Relaxed surfaces of Te2S (C2)

Miller indices refer to the conventional cell with roughly a = 7.5 Å, b = 4.4 Å, c = 5.5 Å, beta = 90.5°. A slab's termination, or an adsorbate's site, needn't be the most stable one. Unless it was free, the lattice is the bulk crystal's, which may come from another functional.

A (110) slab (4 S and 8 Te atoms), relaxed in r2SCAN+rVV10 with the first 6 atoms held:
12
Lattice="4.3152 0 0 -0.1279 5.4206 0 0 0 27.6023" pbc="T T F"
S 2.283 5.376 10.972
Te 0.681 3.627 11.751
Te 2.423 1.666 12.789
S -0.068 5.32 14.814
Te 2.646 3.572 15.593
Te 0.072 1.611 16.63
S 0.168 0.012 7.034
Te 2.818 3.656 7.84
Te 0.245 1.69 8.798
S 2.131 5.246 18.729
Te 0.534 3.506 19.571
Te 2.251 1.518 20.497

A (100) slab (5 S and 10 Te atoms), relaxed in r2SCAN+rVV10:
15
Lattice="4.5045 0 0 0 5.4221 0 0 0 30.9647" pbc="T T F"
Te 3.952 3.452 7.128
S 0.861 5.191 8.026
Te 3.848 1.488 9.065
Te 1.572 3.398 10.806
S 3.075 5.115 11.788
Te 1.552 1.406 12.788
Te 3.805 3.304 14.489
S 0.82 5.015 15.482
Te 3.805 1.304 16.475
Te 1.552 3.202 18.177
S 3.075 4.915 19.177
Te 1.572 1.21 20.158
Te 3.848 3.12 21.899
S 0.861 4.839 22.938
Te 3.952 1.156 23.837

A (310) slab (8 S and 16 Te atoms), relaxed in r2SCAN+rVV10 with the first 10 atoms held:
24
Lattice="5.4221 0 0 0.1018 7.6936 0 0 0 31.0848" pbc="T T F"
S 5.32 7.379 11.583
Te 1.507 0.547 13.184
Te 3.508 5.453 13.593
S 5.219 3.642 13.738
Te 1.507 4.503 15.338
Te 3.406 1.716 15.747
S 5.219 7.598 15.892
Te 1.405 0.765 17.492
Te 3.406 5.672 17.901
S 5.117 3.86 18.046
Te 3.618 1.017 7.082
S 5.449 7.041 7.178
Te 1.628 0.192 8.807
Te 3.597 5.072 9.173
S 5.331 3.293 9.311
Te 1.586 4.187 10.881
Te 3.498 1.505 11.424
Te 1.39 4.728 19.631
Te 3.299 2.056 20.103
S 5.043 0.213 20.307
Te 1.33 1.03 21.807
Te 3.303 5.919 22.299
S 5.006 4.083 22.511
Te 1.308 4.957 23.951

A (111) slab (10 S and 20 Te atoms), relaxed in r2SCAN+rVV10 with the first 12 atoms held:
30
Lattice="7.0088 0 0 2.5759 8.237 0 0 0 29.826" pbc="T T F"
Te 3.438 1.041 13.08
Te 4.726 5.16 13.08
Te 6.059 2.047 13.356
Te 7.346 6.165 13.356
S 1.653 4.076 13.723
S 2.941 8.195 13.723
Te 1.99 3.957 16.193
Te 3.278 8.076 16.193
Te 3.323 0.844 16.47
Te 4.611 4.963 16.47
S 5.926 2.874 16.836
S 7.214 6.992 16.836
Te 4.321 0.77 7.052
S 6.342 1.998 7.341
S 7.578 6.743 7.399
Te 6.343 2.24 9.814
Te 7.598 6.442 9.831
Te 1.846 3.323 10.202
Te 3.129 7.482 10.31
S 3.154 1.219 10.661
S 4.41 5.325 10.67
Te 6.166 2.742 19.275
Te 7.466 6.902 19.267
Te 1.717 3.79 19.71
Te 3.032 7.937 19.69
S 3.093 1.692 19.916
S 4.33 5.798 20.073
Te 3.453 1.637 22.331
Te 4.682 5.721 22.451
Te 6.909 7.302 22.701
